Relaxed surfaces of Ta15NbAg15CuO48 (P1)

Miller indices refer to the conventional cell with roughly a = 11.2 Å, b = 11.1 Å, c = 11.2 Å, alpha = 59.1°, beta = 59.3°, gamma = 59.1°. A slab's termination, or an adsorbate's site, needn't be the most stable one. Unless it was free, the lattice is the bulk crystal's, which may come from another functional.

A (010) slab (30 Ag, 2 Cu, 2 Nb, 96 O and 30 Ta atoms), relaxed in r2SCAN with the first 96 atoms held:
160
Lattice="11.053 0 0 5.5193 9.727 0 0 0 32.9786" pbc="T T F"
O 4.309 0.558 11.681
O 9.846 0.595 11.704
O 7.059 5.461 11.694
O 12.61 5.458 11.67
O 8.539 3.093 11.95
O 5.821 7.967 11.931
Ag 13.807 7.966 11.93
Cu 11.739 3.031 11.977
O 3.167 3.1 11.951
Ag 5.57 3.081 11.96
Ag 8.282 7.945 11.975
O 11.344 7.958 11.975
O 7.065 0.725 12.228
O 4.298 5.638 12.235
O 9.837 5.6 12.211
O 1.559 0.748 12.268
Ta 8.316 4.699 13.034
Ta 2.838 4.686 13.068
Ta 5.579 9.571 13.088
Ta 11.082 9.529 13.157
O 12.178 3.72 13.779
O 15.005 8.623 13.918
O 6.71 3.845 13.961
O 9.482 8.675 13.957
Ag 2.796 1.432 14.219
Ag 8.292 1.433 14.201
O 5.22 1.459 14.2
Ag 5.56 6.295 14.22
O 7.992 6.303 14.208
Ag 11.043 6.289 14.201
O 13.457 6.267 14.231
O 10.709 1.391 14.254
O 9.467 3.927 14.456
O 3.941 3.955 14.5
O 6.707 8.767 14.481
O 12.256 8.806 14.5
Ta 5.573 3.061 15.342
Ta 11.042 3.058 15.27
Ta 13.892 7.863 15.305
Ta 8.29 7.873 15.356
O 7.076 2.146 16.188
O 1.55 2.187 16.169
O 4.316 6.995 16.198
O 9.841 7.026 16.202
Ag 8.277 4.669 16.427
O 11.354 4.68 16.382
Ag 2.753 4.639 16.476
O 5.827 4.643 16.528
Ag 5.532 9.509 16.459
O 8.553 9.522 16.452
Ag 11.031 9.517 16.464
O 14.125 9.517 16.45
O 4.312 2.294 16.714
O 9.833 2.331 16.719
O 12.609 7.178 16.739
O 7.08 7.127 16.755
Ta 2.765 1.422 17.549
Ta 8.349 1.373 17.565
Ta 11.12 6.269 17.573
Ta 5.533 6.25 17.675
O 1.191 0.535 18.434
O 6.736 0.497 18.424
O 3.932 5.386 18.448
O 9.463 5.357 18.405
O 2.469 3 18.715
Ag 5.523 3.002 18.714
O 7.932 3.023 18.699
Ag 11.091 2.999 18.699
O 5.183 7.922 18.673
Ag 8.315 7.876 18.698
O 10.74 7.85 18.723
Ag 13.817 7.882 18.716
O 3.965 0.635 18.949
O 9.49 0.689 18.987
O 12.228 5.457 18.953
O 6.638 5.582 19.143
Nb 8.398 4.558 19.794
Ta 5.566 9.478 19.833
Ta 11.059 9.504 19.79
Ta 2.797 4.597 19.87
O 4.319 3.726 20.705
O 9.835 3.689 20.681
O 7.084 8.588 20.67
O 12.585 8.592 20.694
Ag 2.761 1.369 20.93
O 5.828 1.371 20.931
Ag 8.289 1.349 20.975
O 11.351 1.361 20.975
Cu 6.212 6.162 20.977
O 8.694 6.231 20.951
Ag 11.096 6.211 20.96
O 14.066 6.224 20.95
O 12.592 3.856 21.228
O 15.363 8.73 21.211
O 9.825 8.769 21.235
O 7.085 3.878 21.268
Ag 4.316 5.392 6.984
O 5.678 3.654 7.152
Ag 12.609 4.926 7.177
Ag 7.196 5.132 7.181
O 13.683 6.701 7.223
O 11.472 3.214 7.335
Ag 10.885 7.036 7.31
O 8.512 6.684 7.374
O 15.161 8.957 7.731
O 9.639 9.084 7.838
Ta 8.446 7.973 8.743
Ta 13.978 7.974 8.691
Ag 5.792 9.642 8.739
Ta 5.354 3.158 8.935
Ag 11.348 9.668 8.893
Ta 10.871 3.172 9.057
O 9.355 2.124 9.335
O 3.798 2.197 9.288
O 6.655 7.156 9.4
O 12.137 7.162 9.394
O 10.575 4.899 9.624
O 13.36 9.585 9.733
O 7.729 9.705 9.693
O 5.13 4.761 9.77
O 6.724 2.347 9.872
O 15.015 7.169 9.978
O 9.477 7.315 10.107
O 12.173 2.485 10.201
Ta 5.653 6.413 10.819
Nb 2.857 1.389 10.856
Ta 8.347 1.427 10.902
Ta 11.174 6.373 10.851
Ta 13.895 7.795 22.021
Ta 11.121 3.006 22.109
Ta 5.59 3.058 22.084
Ta 8.45 7.798 22.056
O 6.665 6.878 22.657
O 4.084 1.911 22.925
O 12.205 6.951 22.897
O 9.718 1.84 23.165
O 5.006 4.522 23.189
O 10.461 4.498 23.221
O 13.339 9.386 23.151
O 7.836 9.338 23.258
O 9.342 7.012 23.536
O 14.848 7.03 23.501
O 6.728 2.382 23.602
O 12.285 2.383 23.584
Ta 8.135 1.233 24.031
Ta 2.711 1.279 23.972
Ag 8.386 4.552 24.041
Ag 16.363 9.654 23.956
Ag 3.091 4.55 24.145
Ta 5.602 6.39 24.104
Ta 11.197 6.159 24.212
O 12.388 5.124 25.091
O 5.815 7.923 25.135
O 6.7 5.313 25.173
Ag 8.059 7.18 25.648
O 3.204 1.121 25.716
O 10.983 7.399 25.686
O 8.293 0.814 25.789
Ag 9.89 9.155 25.828
Ag 12.641 8.762 25.945

A (001) slab (30 Ag, 2 Cu, 2 Nb, 96 O and 30 Ta atoms), relaxed in r2SCAN with the first 92 atoms held:
160
Lattice="11.0158 0 0 5.4751 9.723 0 0 0 32.7765" pbc="T T F"
Ag 2.722 4.824 11.744
Ag 8.244 4.825 11.746
O 5.158 4.807 11.758
O 10.68 4.804 11.776
Ag 5.476 9.676 11.761
O 7.912 9.653 11.757
Ag 10.965 9.705 11.779
O 13.404 9.687 11.76
O 6.772 2.517 12.014
O 12.246 2.454 11.953
O 9.439 7.311 11.991
O 14.951 7.337 12.002
Ta 2.684 1.548 12.886
Ta 8.314 1.621 12.912
Ta 10.961 6.436 12.932
Ta 5.425 6.456 12.907
O 9.779 0.584 13.742
O 7.03 5.482 13.72
O 12.556 5.568 13.718
O 4.262 0.658 13.766
Ag 5.468 3.142 13.994
O 3.049 3.184 13.951
O 8.768 3.177 14.003
O 5.82 8.015 14.005
Ag 8.234 8.047 14.007
Ag 13.722 8.045 14.012
O 11.306 8.079 13.954
O 1.505 0.841 14.267
O 7.035 0.895 14.27
O 4.262 5.679 14.278
O 9.796 5.721 14.299
Cu 10.645 3.424 14.548
Ta 2.677 4.738 15.112
Ta 10.972 9.684 15.13
Nb 8.126 4.837 15.186
Ta 5.437 9.651 15.173
O 12.093 3.81 15.841
O 6.684 3.822 15.956
O 9.459 8.698 16.002
O 14.959 8.667 15.997
Ag 2.722 1.531 16.251
O 5.169 1.505 16.292
Ag 8.216 1.522 16.289
O 10.647 1.494 16.285
O 13.397 6.328 16.288
Ag 5.437 6.397 16.291
O 7.883 6.386 16.259
Ag 10.963 6.407 16.292
O 3.891 3.984 16.499
O 6.701 8.904 16.516
O 12.204 8.886 16.484
O 9.399 4.057 16.6
Ta 10.927 3.154 17.448
Ta 13.698 7.957 17.395
Ta 8.246 8.062 17.434
Ta 5.433 3.139 17.451
O 1.529 2.247 18.224
O 7.012 2.241 18.268
O 4.231 7.092 18.283
O 9.74 7.062 18.28
O 5.773 4.777 18.449
O 11.336 4.746 18.497
Ag 2.726 4.757 18.515
Ag 5.431 9.574 18.518
O 8.548 9.627 18.515
Ag 10.969 9.598 18.512
O 14.016 9.608 18.486
Ag 8.195 4.758 18.557
O 4.262 2.411 18.808
O 9.785 2.382 18.801
O 6.994 7.281 18.776
O 12.487 7.275 18.781
Ta 8.193 1.442 19.66
Ta 2.642 1.533 19.687
Ta 5.464 6.384 19.686
Ta 10.951 6.35 19.701
O 6.682 0.541 20.509
O 1.166 0.565 20.479
O 3.957 5.382 20.498
O 9.476 5.372 20.526
O 2.384 3.094 20.794
Ag 5.472 3.083 20.795
O 7.908 3.06 20.791
Ag 10.96 3.112 20.813
O 5.135 7.934 20.81
O 10.628 7.937 20.792
Ag 8.193 7.954 20.778
Ag 13.714 7.955 20.78
O 3.93 0.745 21.036
O 9.435 0.719 21.025
O 6.701 5.584 20.987
O 12.243 5.648 21.049
Ag 8.181 0.23 6.706
Ag 6.69 2.514 6.814
Ag 5.419 5.059 6.751
O 5.819 0.423 6.933
O 3.179 5.32 6.92
Ag 14.956 7.414 6.854
O 7.526 4.575 7.005
O 15.797 9.426 7.023
Ta 0.026 0.005 8.737
Ta 5.721 0.035 8.747
Ta 2.97 4.911 8.743
Ta 8.266 4.85 8.717
O 9.796 3.923 9.146
O 12.658 8.669 9.115
O 4.388 3.807 9.171
O 7.033 8.788 9.151
O 11.303 1.741 9.305
O 8.524 6.586 9.301
O 6.003 1.651 9.567
O 12.481 4.189 9.583
O 14.25 6.512 9.576
O 9.722 9.017 9.62
O 6.991 4.194 9.843
O 15.25 9.055 9.867
Ta 10.976 3.235 10.669
Ta 8.181 8.05 10.653
Ta 5.448 3.186 10.779
Ta 13.647 8.088 10.757
O 3.999 2.235 11.5
O 9.524 2.276 11.457
O 6.719 7.144 11.468
O 12.191 7.15 11.463
Ta 8.244 4.67 21.933
Ta 13.734 4.847 21.939
Ta 10.894 9.623 21.972
Ta 16.381 9.567 21.998
O 12.448 8.528 22.678
O 3.966 3.481 22.785
O 9.663 3.595 22.76
O 7.071 8.858 22.764
O 5.867 1.51 22.908
O 8.728 6.253 23.013
Ag 2.725 1.449 23.073
O 14.296 6.224 23.086
O 11.099 1.401 23.151
O 12.369 4.164 23.252
O 9.744 8.881 23.266
O 7.075 4.008 23.419
O 15.464 8.564 23.409
Ag 8.331 1.777 23.512
Ta 5.392 3.237 24.046
Cu 4.957 6.49 24.029
Ta 8.126 7.811 23.982
Ta 11.121 3.139 24.149
Nb 13.603 8.292 24.129
O 6.656 6.884 24.715
O 7.885 0.174 24.931
O 4.87 4.817 24.989
O 12.344 2.404 25.424
O 10.118 4.164 25.384
Ag 8.115 5.16 25.401
O 12.988 7.179 25.438
Ag 10.917 9.622 25.431
O 5.111 2.138 25.461
Ag 11.492 5.779 25.533
Ag 2.9 4.017 25.629
O 8.755 8.446 25.639
Ag 2.379 0.622 25.709

A (001) slab (30 Ag, 2 Cu, 2 Nb, 96 O and 30 Ta atoms), relaxed in r2SCAN with the first 92 atoms held:
160
Lattice="11.0158 0 0 5.4751 9.723 0 0 0 32.7765" pbc="T T F"
Ag 2.722 4.824 11.744
Ag 8.244 4.825 11.746
O 5.158 4.807 11.758
O 10.68 4.804 11.776
Ag 5.476 9.676 11.761
O 7.912 9.653 11.757
Ag 10.965 9.705 11.779
O 13.404 9.687 11.76
O 6.772 2.517 12.014
O 12.246 2.454 11.953
O 9.439 7.311 11.991
O 14.951 7.337 12.002
Ta 2.684 1.548 12.886
Ta 8.314 1.621 12.912
Ta 10.961 6.436 12.932
Ta 5.425 6.456 12.907
O 9.779 0.584 13.742
O 7.03 5.482 13.72
O 12.556 5.568 13.718
O 4.262 0.658 13.766
Ag 5.468 3.142 13.994
O 3.049 3.184 13.951
O 8.768 3.177 14.003
O 5.82 8.015 14.005
Ag 8.234 8.047 14.007
Ag 13.722 8.045 14.012
O 11.306 8.079 13.954
O 1.505 0.841 14.267
O 7.035 0.895 14.27
O 4.262 5.679 14.278
O 9.796 5.721 14.299
Cu 10.645 3.424 14.548
Ta 2.677 4.738 15.112
Ta 10.972 9.684 15.13
Nb 8.126 4.837 15.186
Ta 5.437 9.651 15.173
O 12.093 3.81 15.841
O 6.684 3.822 15.956
O 9.459 8.698 16.002
O 14.959 8.667 15.997
Ag 2.722 1.531 16.251
O 5.169 1.505 16.292
Ag 8.216 1.522 16.289
O 10.647 1.494 16.285
O 13.397 6.328 16.288
Ag 5.437 6.397 16.291
O 7.883 6.386 16.259
Ag 10.963 6.407 16.292
O 3.891 3.984 16.499
O 6.701 8.904 16.516
O 12.204 8.886 16.484
O 9.399 4.057 16.6
Ta 10.927 3.154 17.448
Ta 13.698 7.957 17.395
Ta 8.246 8.062 17.434
Ta 5.433 3.139 17.451
O 1.529 2.247 18.224
O 7.012 2.241 18.268
O 4.231 7.092 18.283
O 9.74 7.062 18.28
O 5.773 4.777 18.449
O 11.336 4.746 18.497
Ag 2.726 4.757 18.515
Ag 5.431 9.574 18.518
O 8.548 9.627 18.515
Ag 10.969 9.598 18.512
O 14.016 9.608 18.486
Ag 8.195 4.758 18.557
O 4.262 2.411 18.808
O 9.785 2.382 18.801
O 6.994 7.281 18.776
O 12.487 7.275 18.781
Ta 8.193 1.442 19.66
Ta 2.642 1.533 19.687
Ta 5.464 6.384 19.686
Ta 10.951 6.35 19.701
O 6.682 0.541 20.509
O 1.166 0.565 20.479
O 3.957 5.382 20.498
O 9.476 5.372 20.526
O 2.384 3.094 20.794
Ag 5.472 3.083 20.795
O 7.908 3.06 20.791
Ag 10.96 3.112 20.813
O 5.135 7.934 20.81
O 10.628 7.937 20.792
Ag 8.193 7.954 20.778
Ag 13.714 7.955 20.78
O 3.93 0.745 21.036
O 9.435 0.719 21.025
O 6.701 5.584 20.987
O 12.243 5.648 21.049
Ag 8.663 0.776 6.638
Ag 6.581 2.393 6.804
Ag 5.393 5.06 6.796
O 3.212 5.393 6.921
Ag 14.928 7.495 6.88
O 5.438 0.44 7.012
O 7.446 4.561 7.02
O 16.002 9.361 6.998
Ta 0.076 0 8.748
Ta 8.242 4.834 8.707
Ta 2.966 4.921 8.737
Ta 5.706 0.032 8.753
O 9.779 3.908 9.142
O 12.694 8.669 9.067
O 4.37 3.811 9.173
O 7.086 8.806 9.163
O 11.327 1.748 9.307
O 8.503 6.569 9.299
O 5.993 1.662 9.577
O 12.466 4.21 9.564
O 14.264 6.493 9.604
O 9.763 8.986 9.704
O 6.982 4.201 9.857
O 15.28 9.034 9.856
Ta 10.972 3.235 10.66
Ta 8.193 8.042 10.66
Ta 13.64 8.103 10.728
Ta 5.446 3.178 10.775
O 3.992 2.241 11.508
O 9.527 2.275 11.46
O 6.722 7.142 11.48
O 12.194 7.161 11.463
Ta 8.247 4.67 21.925
Ta 13.732 4.842 21.931
Ta 10.893 9.621 21.965
Ta 16.385 9.566 21.989
O 12.45 8.531 22.677
O 3.964 3.477 22.783
O 9.666 3.597 22.757
O 7.077 8.863 22.759
O 5.864 1.51 22.912
O 8.729 6.252 23.017
Ag 2.723 1.448 23.073
O 14.297 6.218 23.087
O 11.088 1.39 23.158
O 12.368 4.16 23.247
O 9.747 8.881 23.268
O 7.082 4.008 23.419
O 15.475 8.538 23.413
Ag 8.334 1.776 23.504
Ta 5.398 3.24 24.032
Cu 4.952 6.507 24.014
Ta 8.129 7.813 23.977
Ta 11.121 3.135 24.147
Nb 13.604 8.295 24.128
O 6.646 6.894 24.702
O 7.89 0.178 24.929
O 4.877 4.841 24.959
O 12.356 2.405 25.416
O 10.121 4.161 25.383
Ag 8.113 5.16 25.393
O 12.987 7.181 25.435
Ag 10.906 9.648 25.425
O 5.123 2.168 25.469
Ag 11.493 5.778 25.527
Ag 2.907 4.031 25.611
O 8.752 8.44 25.639
Ag 2.379 0.619 25.708

A (110) slab (30 Ag, 2 Cu, 2 Nb, 96 O and 30 Ta atoms), relaxed in r2SCAN with the first 64 atoms held:
160
Lattice="11.0158 0 0 0.0047 11.1838 0 0 0 30.6482" pbc="T T F"
O 4.238 1.729 13.081
O 9.48 4.524 13.092
O 3.962 4.552 13.084
O 9.745 7.335 13.134
O 3.947 10.125 13.085
O 9.464 10.139 13.113
O 9.737 1.754 13.154
O 4.236 7.35 13.16
Ta 2.687 8.577 13.335
Ta 5.437 0.187 13.394
Ta 10.972 0.24 13.395
Ta 2.773 3.011 13.428
Ta 8.159 2.989 13.355
Ta 5.469 5.799 13.415
Ta 10.956 5.767 13.397
Ta 8.25 8.607 13.444
O 6.706 4.277 13.536
O 1.193 9.86 13.549
O 1.494 1.486 13.643
O 6.98 1.456 13.598
O 1.232 4.264 13.624
O 1.476 7.055 13.601
O 6.999 7.063 13.603
O 6.706 9.845 13.582
Ag 2.675 0.224 15.339
O 5.106 0.211 15.314
O 10.644 0.212 15.327
Ag 8.197 0.261 15.324
O 3.227 3.047 15.329
Ag 10.943 3.034 15.295
O 8.524 3.093 15.304
Ag 2.703 5.841 15.329
O 5.14 5.805 15.33
Ag 8.198 5.842 15.327
O 10.633 5.821 15.322
Ag 5.436 8.623 15.303
Ag 10.973 8.642 15.319
O 3.005 8.669 15.313
O 8.553 8.657 15.344
Cu 5.105 2.752 15.85
O 6.552 1.935 16.924
O 1.143 1.849 17.001
O 1.489 4.634 17.025
O 1.146 7.422 17.034
O 6.646 7.46 17.036
O 7.016 4.686 17.092
O 1.476 10.234 17.087
O 7.009 10.273 17.066
Ta 8.152 3.071 17.243
Ta 10.908 0.239 17.331
Ta 5.387 0.251 17.341
Ta 5.421 5.833 17.33
Ta 10.9 5.865 17.331
Ta 2.657 8.638 17.262
Nb 2.586 3.069 17.367
Ta 8.121 8.67 17.351
O 9.366 1.506 17.452
O 9.737 4.299 17.513
O 3.899 7.109 17.482
O 9.41 7.115 17.51
O 4.249 9.886 17.515
O 9.742 9.898 17.542
O 3.858 1.468 17.571
O 4.255 4.307 17.559
O 3.003 8.575 7.147
O 8.433 2.922 7.165
Ta 2.813 8.532 8.847
Cu 10.988 8.531 8.761
Ta 8.21 2.926 8.863
O 1.215 7.099 8.872
O 6.739 1.544 9.019
O 6.85 4.42 9.044
O 1.411 10.08 9.027
O 1.292 1.638 9.091
O 1.442 4.379 9.098
O 6.821 7.199 9.058
O 6.897 9.975 9.117
O 9.651 9.824 9.198
O 9.731 4.262 9.344
O 4.086 7.02 9.31
O 9.558 1.411 9.371
O 4.203 9.907 9.366
Ta 0.068 0.241 9.5
Ta 5.517 0.191 9.54
O 4.013 1.493 9.479
O 4.159 4.274 9.55
Ta 5.563 5.744 9.537
Ta 2.678 2.987 9.617
Ta 0.01 5.67 9.554
O 9.494 6.961 9.644
Nb 8.088 8.563 9.563
Ag 5.598 2.967 11.244
Ag 8.3 5.515 11.203
Ag 2.79 11.083 11.169
O 0.27 0.187 11.343
Ag 8.323 0.424 11.282
Ag 10.668 2.979 11.258
Ag 2.848 6.019 11.263
Ag 5.196 8.582 11.257
O 5.827 0.158 11.36
O 7.943 2.937 11.42
O 2.326 2.957 11.402
O 0.379 5.703 11.372
O 5.819 5.841 11.361
Ag 0.065 8.527 11.433
O 2.421 8.504 11.405
O 7.874 8.622 11.37
O 5.789 0.325 19.22
O 7.789 3.013 19.222
O 2.356 3.147 19.191
O 0.238 5.97 19.243
O 2.242 8.658 19.229
Ag 2.658 0.348 19.335
O 0.157 0.378 19.267
Ag 5.339 3.016 19.251
Ag 10.914 3.074 19.35
Ag 2.687 5.825 19.272
O 5.775 5.949 19.251
O 7.918 8.743 19.29
Ag 8.176 0.255 19.374
Ag 8.191 5.988 19.364
Ag 5.44 8.713 19.369
Ag 10.788 8.674 19.357
O 4.127 1.799 20.883
O 4.075 4.587 20.93
Ta 8.127 3.101 21.037
O 9.439 4.601 20.967
O 4.114 7.413 21.039
Ta 2.637 8.677 21.027
O 9.709 7.443 21.117
O 3.95 10.121 21.098
O 9.498 10.251 21.111
O 1.28 4.481 21.221
O 1.408 1.687 21.253
O 9.611 1.895 21.301
Ta 2.728 3.154 21.296
Ta 5.475 5.905 21.347
Ta 10.934 5.914 21.34
Ta 8.133 8.791 21.338
Ta 0.001 0.332 21.388
O 6.939 7.253 21.36
Ta 5.373 0.353 21.467
O 1.268 10.029 21.525
O 6.727 10.068 21.51
O 6.87 1.712 21.579
O 6.798 4.42 21.661
O 1.459 7.251 21.688
O 4.837 0.54 23.192
Ag 0.08 3.107 23.223
Ag 5.249 3.111 23.164
O 2.889 3.218 23.153
O 10.827 5.442 23.192
Ag 2.713 5.739 23.163
O 5.052 5.987 23.191
O 0.086 0.641 23.289
Ag 2.57 0.679 23.397
O 8.311 8.687 23.355
Ag 9.505 6.974 23.802
Ag 9.723 10.263 23.819
Ag 6.572 7.382 23.915

A (011) slab (30 Ag, 2 Cu, 2 Nb, 96 O and 30 Ta atoms), relaxed in r2SCAN with the first 64 atoms held:
160
Lattice="11.0155 0 0 -0.0117 11.1909 0 0 0 30.6336" pbc="T T F"
O 1.48 1.04 13.124
O 7.001 1.054 13.149
O 1.168 3.844 13.108
O 6.662 3.827 13.116
O 7.032 6.601 13.055
O 1.17 9.424 13.114
O 6.665 9.446 13.083
O 1.529 6.633 13.182
Ta 2.712 2.545 13.31
Nb 5.463 5.292 13.273
Ta 10.998 5.382 13.317
Ta 8.23 8.144 13.292
Ta 10.961 10.907 13.298
Ta 5.472 10.969 13.319
Ta 8.282 2.552 13.382
Ta 2.776 8.176 13.402
O 9.763 1.344 13.614
O 4.252 1.388 13.596
O 3.899 4.187 13.593
O 9.433 4.162 13.557
O 9.746 6.965 13.63
O 9.412 9.734 13.632
O 3.89 9.804 13.551
O 4.339 7.051 13.734
Cu 5.789 7.767 14.86
O 2.356 2.581 15.304
Ag 5.461 2.556 15.328
O 7.89 2.6 15.324
Ag 10.954 2.569 15.329
O 0.254 5.339 15.314
Ag 8.225 5.336 15.299
Ag 2.696 5.358 15.321
O 5.815 5.351 15.33
Ag 10.958 8.148 15.337
O 2.358 8.217 15.334
O 7.677 8.151 15.308
O 0.279 10.947 15.312
O 5.756 10.94 15.308
Ag 8.183 10.946 15.32
Ag 2.701 10.964 15.31
O 3.912 1 17.039
O 9.435 0.99 17.029
O 4.197 3.791 17.042
O 3.924 6.584 17.031
O 9.407 6.61 17.004
O 9.663 9.395 17.007
O 9.703 3.797 17.08
O 4.179 9.401 17.091
Ta 2.667 2.547 17.232
Ta 5.476 5.306 17.232
Ta 10.927 5.346 17.247
Ta 8.137 8.137 17.242
Ta 5.409 10.909 17.226
Ta 10.971 10.893 17.218
Ta 8.207 2.493 17.301
Ta 2.726 8.092 17.279
O 1.165 1.265 17.511
O 6.673 1.274 17.485
O 1.434 4.07 17.519
O 1.164 6.865 17.491
O 6.929 9.67 17.54
O 6.952 4.051 17.56
O 6.666 6.851 17.567
O 1.408 9.64 17.554
Ag 1.433 0.899 6.839
Ag 1.313 4.344 6.831
O 2.524 2.664 7.36
Ag 8.214 5.652 7.414
O 10.962 5.884 7.398
Ag 10.887 8.221 7.378
O 0.096 10.532 7.442
O 5.936 0.311 7.539
Ag 5.76 2.627 7.489
O 5.989 4.974 7.514
Ag 5.622 8.227 7.54
O 7.926 8.219 7.469
Ag 8.138 10.884 7.505
O 4.127 6.873 8.929
O 4.086 9.589 8.918
O 9.524 1.225 8.977
O 9.521 4.049 9.01
Ta 5.443 5.394 9.237
O 4.007 1.237 9.269
Ta 2.685 2.647 9.269
O 4.048 4.035 9.278
Ta 10.906 5.443 9.265
Ta 8.142 8.235 9.33
O 9.529 9.637 9.347
Ta 10.921 11.016 9.273
Ta 5.394 11.051 9.276
O 9.553 6.868 9.388
O 1.415 6.887 9.478
O 1.244 1.255 9.585
O 1.266 4.071 9.586
Ta 2.775 8.222 9.606
O 6.756 9.642 9.647
Ta 8.285 2.626 9.675
O 6.789 6.805 9.663
O 1.425 9.614 9.653
O 6.893 1.299 9.757
O 6.896 3.984 9.787
Ag 0.149 2.568 11.317
Ag 5.4 2.565 11.348
Ag 2.654 5.305 11.294
Ag 8.253 5.468 11.32
Ag 5.593 8.141 11.348
Ag 10.96 8.177 11.302
Ag 8.171 10.908 11.349
Ag 2.702 11.085 11.28
O 2.949 2.65 11.394
O 8.783 2.613 11.443
O 5.083 5.47 11.413
O 10.711 5.498 11.381
O 3.173 8.149 11.41
O 8.494 8.276 11.437
O 10.642 11.024 11.389
O 5.121 11.067 11.386
O 8.504 2.474 19.234
Ag 10.859 2.521 19.197
O 2.959 8.067 19.219
O 8.565 8.076 19.245
O 3.059 2.44 19.258
O 5.054 5.232 19.289
O 10.547 5.383 19.273
O 5.106 10.919 19.27
O 10.596 10.891 19.306
Ag 5.723 2.534 19.387
Ag 2.567 5.583 19.373
Ag 5.299 8.079 19.39
Ag 0.254 8.169 19.387
Ag 2.622 10.647 19.434
Ag 8.077 11.172 19.372
Ag 8.114 5.043 19.452
O 1.438 4.078 20.973
Ta 8.193 8.047 21.03
Ta 2.81 2.512 21.072
Ta 5.321 5.29 21.113
Ta 10.907 5.398 21.093
O 6.766 6.734 21.131
O 6.876 9.523 21.144
Nb 10.794 10.784 21.143
Ta 5.386 10.889 21.093
O 6.767 1.097 21.286
O 6.816 3.993 21.282
O 1.2 6.779 21.315
O 1.334 9.64 21.26
O 4.06 1.1 21.491
O 1.326 1.272 21.458
O 9.484 6.674 21.544
O 4.085 3.868 21.637
O 4.076 6.648 21.607
O 9.594 9.398 21.557
O 4.159 9.523 21.6
O 9.538 0.964 21.665
Ta 8.109 2.513 21.784
O 9.71 3.952 21.75
Ta 2.71 8.128 21.778
Cu 10.92 2.496 21.873
O 7.903 2.507 23.483
O 2.489 8.15 23.475
